Relaxed structures from a DFT study of S on N's site at the intrinsic stacking fault on (111) in GaN (F-43m)

They can include metastable forms and reference structures, such as a clean host or a free molecule. Learned potentials proposed many of the starting structures, and made any amorphous part.

A guest at one site (Ga96N95S, charge +1), relaxed in r2SCAN:
192
Lattice="9.543 -5.5097 0 0 11.0193 0 0 0 20.7713" pbc="T T T"
N 4.78 -2.758 1.947
N 7.927 -2.706 1.948
S -0.001 0.002 1.943
N 3.233 0 1.948
N 6.361 0.002 1.937
N 7.924 2.712 1.948
N 1.615 2.803 1.948
N 4.762 2.751 1.947
N -0.001 5.522 1.947
N 3.18 5.512 1.937
N 6.309 5.51 1.948
N 1.618 8.222 1.948
Ga 6.362 -3.672 2.608
Ga 4.816 -0.931 2.604
Ga 7.942 -0.87 2.605
Ga 3.18 1.838 2.608
Ga 6.327 1.807 2.605
Ga 1.6 4.639 2.605
Ga 4.726 4.579 2.605
Ga -0.001 7.349 2.608
Ga 3.215 7.316 2.604
Ga 1.832 -1.056 2.703
Ga -0.001 2.118 2.704
Ga 7.71 4.453 2.703
N 6.365 -3.674 4.55
N 3.177 1.836 4.55
N 0 7.352 4.55
N 1.619 -0.933 4.599
N 4.779 -0.923 4.552
N 7.954 -0.906 4.552
N 6.352 1.835 4.552
N -0.001 1.871 4.599
N 1.588 4.603 4.552
N 4.763 4.586 4.552
N 7.923 4.576 4.599
N 3.19 7.344 4.552
Ga 7.945 -4.586 5.217
Ga 3.215 -1.855 5.248
Ga 6.371 -1.836 5.209
Ga 1.597 0.924 5.217
Ga 4.766 0.912 5.209
Ga 7.948 0.928 5.209
Ga 0 3.714 5.248
Ga 3.171 3.674 5.209
Ga 6.327 3.655 5.248
Ga 1.594 6.438 5.209
Ga 4.776 6.422 5.209
Ga 0 9.176 5.216
N 7.953 -4.59 7.154
N 3.191 -1.841 7.173
N 6.365 -1.836 7.15
N 1.59 0.919 7.154
N 4.769 0.917 7.15
N 7.952 0.923 7.15
N 0 3.686 7.174
N 3.177 3.673 7.15
N 6.352 3.669 7.174
N 1.591 6.433 7.15
N 4.774 6.427 7.15
N 0 9.184 7.154
Ga 4.782 -2.759 7.814
Ga 7.952 -2.753 7.811
Ga 0 0.001 7.808
Ga 3.181 0.001 7.811
Ga 6.362 0.001 7.804
Ga 1.59 2.757 7.811
Ga 4.761 2.75 7.815
Ga 7.952 2.756 7.811
Ga 0 5.523 7.815
Ga 3.181 5.511 7.804
Ga 6.361 5.511 7.811
Ga 1.591 8.266 7.811
N 7.952 -2.754 9.749
N 0 0.001 9.747
N 3.181 0.001 9.749
N 6.362 0.001 9.745
N 1.591 2.756 9.749
N 7.953 2.756 9.749
N 3.181 5.511 9.745
N 6.362 5.511 9.749
N 1.59 8.265 9.749
N 4.775 -2.756 9.752
N 4.769 2.754 9.752
N 0 5.514 9.752
Ga 7.953 -4.59 10.395
Ga 3.182 -1.836 10.392
Ga 6.363 -1.834 10.396
Ga 1.591 0.919 10.395
Ga 4.772 0.918 10.396
Ga 7.951 0.92 10.396
Ga 0 3.675 10.393
Ga 3.18 3.675 10.396
Ga 6.361 3.674 10.392
Ga 1.592 6.429 10.396
Ga 4.771 6.428 10.396
Ga 0 9.184 10.395
N 7.952 -4.59 12.338
N 3.18 -1.835 12.335
N 6.362 -1.834 12.339
N 1.591 0.92 12.338
N 4.773 0.919 12.339
N 7.952 0.918 12.339
N 0 3.673 12.336
N 3.182 3.675 12.339
N 6.364 3.675 12.335
N 1.591 6.428 12.339
N 4.77 6.429 12.339
N 0 9.184 12.338
Ga 4.769 -2.752 12.976
Ga 7.952 -2.753 12.976
Ga 0 0.001 12.976
Ga 3.182 0.001 12.976
Ga 6.362 0.001 12.983
Ga 1.591 2.757 12.976
Ga 4.775 2.758 12.976
Ga 7.952 2.755 12.976
Ga 0 5.508 12.977
Ga 3.181 5.511 12.983
Ga 6.362 5.511 12.976
Ga 1.591 8.265 12.976
N 7.951 -2.754 14.925
N 4.765 -2.75 14.925
N 0 0.001 14.925
N 3.182 0.003 14.925
N 6.362 0.001 14.933
N 1.593 2.756 14.925
N 4.779 2.76 14.925
N 7.954 2.754 14.925
N 0 5.503 14.925
N 3.181 5.511 14.933
N 6.361 5.513 14.925
N 1.59 8.264 14.925
Ga 6.354 -3.667 15.555
Ga 1.593 -0.918 15.558
Ga 4.77 -0.915 15.57
Ga 7.952 -0.919 15.57
Ga 0 1.84 15.558
Ga 3.19 1.843 15.555
Ga 6.364 1.838 15.57
Ga 1.591 4.59 15.57
Ga 4.773 4.594 15.57
Ga 7.951 4.592 15.558
Ga 0 7.338 15.555
Ga 3.179 7.348 15.57
N 6.344 -3.661 17.505
N 1.591 -0.917 17.513
N 4.768 -0.914 17.525
N 7.951 -0.921 17.525
N 0 1.839 17.513
N 3.199 1.848 17.505
N 6.367 1.839 17.525
N 1.592 4.588 17.525
N 4.775 4.596 17.525
N 7.952 4.592 17.513
N 0 7.327 17.505
N 3.176 7.349 17.525
Ga 7.928 -4.576 18.111
Ga 1.615 0.934 18.111
Ga 0 9.156 18.111
Ga 3.18 -1.835 18.162
Ga 6.357 -1.832 18.162
Ga 4.777 0.923 18.162
Ga 7.952 0.914 18.162
Ga 0 3.674 18.162
Ga 3.186 3.678 18.162
Ga 6.362 3.675 18.162
Ga 1.591 6.424 18.162
Ga 4.766 6.432 18.162
N 7.922 -4.572 20.072
N 3.18 -1.835 20.121
N 6.359 -1.835 20.118
N 1.62 0.937 20.072
N 4.772 0.922 20.118
N 7.953 0.918 20.118
N 0 3.674 20.121
N 3.183 3.675 20.118
N 6.362 3.675 20.121
N 1.589 6.427 20.118
N 4.77 6.432 20.118
N 0 9.15 20.072
Ga 0 0.002 20.456
Ga 4.773 -2.754 20.764
Ga 7.951 -2.742 20.757
Ga 3.191 -0.003 20.757
Ga 6.362 0.002 20.755
Ga 7.943 2.75 20.757
Ga 1.591 2.768 20.757
Ga 4.77 2.756 20.764
Ga 0 5.513 20.764
Ga 3.181 5.511 20.755
Ga 6.352 5.507 20.757
Ga 1.599 8.26 20.757

A guest at one site (Ga96N95S, charge +1), relaxed in r2SCAN:
192
Lattice="9.543 -5.5097 0 0 11.0193 0 0 0 20.7713" pbc="T T T"
Ga 7.953 -2.754 0.011
Ga 6.406 -0.013 0.007
Ga 9.533 0.047 0.007
Ga 7.917 2.724 0.007
Ga 4.77 2.756 0.011
Ga 6.317 5.497 0.007
Ga 3.191 5.557 0.007
Ga 4.806 8.234 0.007
Ga 1.59 8.267 0.011
Ga 3.423 -0.138 0.106
Ga 1.59 3.036 0.107
Ga 9.3 5.371 0.107
N 4.781 -2.757 1.955
N 7.956 -2.756 1.953
N 3.21 -0.016 2.002
N 6.37 -0.006 1.955
N 1.59 2.789 2.002
N 4.767 2.753 1.953
N 7.942 2.752 1.955
N 0.002 5.521 1.955
N 3.179 5.521 1.955
N 6.354 5.504 1.955
N 9.514 5.494 2.002
N 1.59 8.27 1.953
Ga 9.536 -3.668 2.62
Ga 7.962 -0.919 2.612
Ga 3.188 1.842 2.62
Ga 6.356 1.83 2.612
Ga 9.539 1.846 2.612
Ga 4.762 4.591 2.612
Ga 6.367 7.34 2.612
Ga 3.184 7.356 2.612
Ga 1.59 10.094 2.62
Ga 4.805 -0.937 2.652
Ga 1.59 4.632 2.652
Ga 7.918 4.572 2.652
N 6.365 -3.675 4.553
N 1.591 -0.917 4.558
N 4.781 -0.923 4.577
N 7.956 -0.919 4.553
N 0 1.837 4.558
N 3.181 1.837 4.558
N 6.359 1.834 4.553
N 1.591 4.603 4.578
N 4.768 4.59 4.553
N 7.943 4.586 4.578
N -0.001 7.351 4.554
N 3.182 7.351 4.554
Ga 7.952 -4.591 5.213
Ga 3.182 -1.836 5.213
Ga 6.373 -1.842 5.216
Ga 1.591 0.919 5.21
Ga 4.772 0.918 5.213
Ga 7.953 0.919 5.204
Ga 0 3.674 5.213
Ga 3.181 3.674 5.213
Ga 6.352 3.668 5.216
Ga 1.591 6.441 5.216
Ga 4.772 6.428 5.204
Ga 0 9.183 5.213
N 7.953 0.919 7.146
N 4.772 6.428 7.146
N 7.953 -4.591 7.153
N 3.181 -1.836 7.153
N 6.366 -1.838 7.155
N 1.591 0.919 7.151
N 4.772 0.919 7.153
N 0 3.673 7.153
N 3.182 3.673 7.153
N 6.359 3.672 7.155
N 1.591 6.432 7.155
N 0.001 9.183 7.153
Ga 4.773 -2.756 7.799
Ga 7.954 -2.755 7.804
Ga 0 0 7.8
Ga 3.182 0 7.8
Ga 6.364 0.001 7.799
Ga 1.591 2.755 7.8
Ga 4.77 2.754 7.804
Ga 7.952 2.754 7.799
Ga 0 5.511 7.799
Ga 3.182 5.511 7.799
Ga 6.361 5.51 7.799
Ga 1.591 8.267 7.804
N 4.772 -2.755 9.742
N 7.952 -2.754 9.746
N 0 0 9.743
N 3.182 0 9.743
N 6.364 0.002 9.742
N 1.591 2.756 9.743
N 4.773 2.756 9.746
N 7.954 2.754 9.742
N -0.001 5.511 9.742
N 3.183 5.511 9.742
N 6.362 5.511 9.742
N 1.591 8.264 9.746
Ga 7.952 -4.591 10.384
Ga 3.182 -1.837 10.384
Ga 6.36 -1.834 10.383
Ga 1.591 0.919 10.383
Ga 4.773 0.919 10.384
Ga 7.953 0.919 10.387
Ga 0 3.675 10.384
Ga 3.182 3.675 10.384
Ga 6.365 3.675 10.383
Ga 1.591 6.426 10.383
Ga 4.772 6.429 10.387
Ga 0 9.183 10.384
N 7.952 -4.589 12.331
N 6.355 -1.831 12.33
N 9.541 -1.835 12.331
N 1.591 0.919 12.33
N 4.773 0.921 12.331
N 7.953 0.919 12.336
N 3.184 3.675 12.331
N 6.369 3.678 12.33
N 1.591 6.421 12.33
N 4.772 6.429 12.336
N 0.001 9.182 12.331
N 3.181 9.182 12.331
Ga 9.541 -5.51 12.96
Ga 4.77 -2.753 12.973
Ga 7.945 -2.749 12.957
Ga 3.183 0 12.96
Ga 6.361 0.003 12.973
Ga 1.591 2.758 12.96
Ga 4.78 2.761 12.957
Ga 7.955 2.756 12.973
Ga 0 5.509 12.973
Ga 3.182 5.509 12.973
Ga 6.364 5.512 12.973
Ga 1.591 8.256 12.957
N 4.767 -2.752 14.927
N 7.935 -2.743 14.907
N -0.001 0.001 14.916
N 3.182 0.001 14.916
N 6.359 0.005 14.927
N 9.542 -0.003 14.927
N 1.591 2.757 14.916
N 4.79 2.767 14.907
N 7.957 2.757 14.927
N 3.182 5.507 14.927
N 6.365 5.514 14.927
N 1.591 8.245 14.907
Ga 9.518 -3.657 15.514
Ga 3.206 1.852 15.514
Ga 1.591 10.074 15.514
Ga 6.357 -3.669 15.564
Ga 4.771 -0.917 15.565
Ga 7.948 -0.914 15.564
Ga 6.367 1.841 15.564
Ga 1.591 4.592 15.565
Ga 4.777 4.596 15.564
Ga 7.953 4.593 15.565
Ga 0 7.342 15.564
Ga 3.181 7.342 15.564
N 6.361 -3.669 17.521
N 9.513 -3.654 17.475
N 4.771 -0.917 17.524
N 7.95 -0.917 17.521
N 6.363 1.84 17.521
N 3.211 1.855 17.474
N 1.59 4.592 17.524
N 4.774 4.593 17.521
N 7.953 4.593 17.524
N 0.001 7.345 17.521
N 3.18 7.345 17.521
N 1.59 10.068 17.474
Ga 1.59 0.92 17.859
Ga 3.19 -1.842 18.16
Ga 6.363 -1.836 18.167
Ga 9.542 -1.824 18.16
Ga 4.781 0.915 18.16
Ga 7.952 0.92 18.158
Ga 3.182 3.686 18.16
Ga 6.36 3.674 18.167
Ga 9.534 3.668 18.16
Ga 1.59 6.431 18.167
Ga 4.771 6.429 18.158
Ga 7.942 6.425 18.16
N 6.371 -1.841 20.121
N 9.518 -1.789 20.122
S 1.59 0.92 20.117
N 4.824 0.918 20.122
N 7.952 0.92 20.111
N 9.514 3.63 20.122
N 3.205 3.721 20.122
N 6.352 3.669 20.121
N 1.59 6.44 20.122
N 4.771 6.429 20.111
N 7.899 6.427 20.122
N 3.209 9.139 20.122
